Relaxed crystal structures

Ge2TeSe (R3m), relaxed in HSE06:
{"group": "R3m", "cell": {"a": 4.052, "c": 21.589}, "sites": [["Te", "3a", 0, 0, 0], ["Ge", "3a", 0, 0, 0.7367], ["Se", "3a", 0, 0, 0.5027], ["Ge", "3a", 0, 0, 0.2279]]}

RuTeSe (P213), relaxed in HSE06:
{"group": "P2_13", "cell": {"a": 6.171}, "sites": [["Ru", "4a", 0.9935, 0.9935, 0.9935], ["Se", "4a", 0.3797, 0.3797, 0.3797], ["Te", "4a", 0.623, 0.623, 0.623]]}

RuTeSe (Pmn21), relaxed in HSE06:
{"group": "Pmn2_1", "cell": {"a": 3.902, "b": 5.052, "c": 6.182}, "sites": [["Ru", "2a", 0, 0.7602, 0.005], ["Se", "2a", 0, 0.9593, 0.3764], ["Te", "2a", 0, 0.5375, 0.6308]]}

OsTeSe (P213), no spin, relaxed in HSE06:
{"group": "P2_13", "cell": {"a": 6.176}, "sites": [["Os", "4a", 0.9931, 0.9931, 0.9931], ["Se", "4a", 0.3792, 0.3792, 0.3792], ["Te", "4a", 0.6243, 0.6243, 0.6243]]}

Ru4Te7Se (R3), relaxed in HSE06:
{"group": "R3", "cell": {"a": 8.95, "c": 11.04}, "sites": [["Ru", "3a", 0, 0, 0], ["Ru", "9b", 0.1656, 0.8354, 0.3341], ["Se", "3a", 0, 0, 0.3792], ["Te", "3a", 0, 0, 0.6207], ["Te", "9b", 0.9163, 0.3337, 0.2087], ["Te", "9b", 0.0833, 0.6642, 0.7923]]}

HgZn2Te3 (Imm2), relaxed in HSE06:
{"group": "Imm2", "cell": {"a": 13.312, "b": 4.436, "c": 6.28}, "sites": [["Hg", "2a", 0, 0, 0], ["Zn", "4c", 0.3312, 0, 0.0036], ["Te", "2b", 0, 0.5, 0.2775], ["Te", "4c", 0.174, 0, 0.7413]]}

HgZnSe2 (I-42d), relaxed in HSE06:
{"group": "I-42d", "cell": {"a": 5.949, "c": 11.784}, "sites": [["Hg", "4a", 0, 0, 0], ["Zn", "4b", 0, 0, 0.5], ["Se", "8d", 0.2779, 0.25, 0.125]]}

HgZnSe2 (Pna21), relaxed in HSE06:
{"group": "Pna2_1", "cell": {"a": 7.24, "b": 8.384, "c": 6.873}, "sites": [["Zn", "4a", 0.0792, 0.1259, 0], ["Hg", "4a", 0.4127, 0.1242, 0.5021], ["Se", "4a", 0.4045, 0.1371, 0.89], ["Se", "4a", 0.07, 0.1128, 0.3602]]}

HgZn7Te8 (F-43m), relaxed in HSE06:
{"group": "F-43m", "cell": {"a": 12.395}, "sites": [["Hg", "4a", 0, 0, 0], ["Zn", "4b", 0.5, 0.5, 0.5], ["Zn", "24g", 0.5009, 0.25, 0.25], ["Te", "16e", 0.1299, 0.1299, 0.1299], ["Te", "16e", 0.625, 0.625, 0.625]]}

GeTe (R3m), relaxed in HSE06:
{"group": "R3m", "cell": {"a": 4.177, "c": 10.999}, "sites": [["Te", "3a", 0, 0, 0], ["Ge", "3a", 0, 0, 0.4644]]}

Ru2Te3Se (P21), relaxed in HSE06:
{"group": "P2_1", "cell": {"a": 6.286, "b": 6.289, "c": 6.295, "beta": 89.33}, "sites": [["Ru", "2a", 0.9952, 0.997, 0.7506], ["Ru", "2a", 0.5012, 0.0026, 0.2443], ["Se", "2a", 0.3787, 0.3784, 0.1294], ["Te", "2a", 0.6218, 0.6217, 0.3688], ["Te", "2a", 0.1243, 0.6237, 0.6242], ["Te", "2a", 0.8728, 0.3728, 0.8795]]}

HgZn2Te3 (Cc), relaxed in HSE06:
{"group": "Cc", "cell": {"a": 7.682, "b": 13.33, "c": 7.68, "beta": 109.3}, "sites": [["Hg", "4a", 0, 0.0866, 0], ["Zn", "4a", -0.0015, 0.417, -0.0002], ["Zn", "4a", -0.001, 0.7467, -0.001], ["Te", "4a", 0.3896, 0.0822, 0.1316], ["Te", "4a", 0.3645, 0.4087, 0.1113], ["Te", "4a", 0.3675, 0.7592, 0.1301]]}

HgZn2Te3 (Cmc21), relaxed in HSE06:
{"group": "Cmc2_1", "cell": {"a": 13.285, "b": 7.672, "c": 7.283}, "sites": [["Hg", "4a", 0, 0.1727, 0.5], ["Zn", "8b", 0.169, 0.3356, -0.0017], ["Te", "8b", 0.1748, 0.3414, 0.365], ["Te", "4a", 0, 0.1818, 0.8886]]}
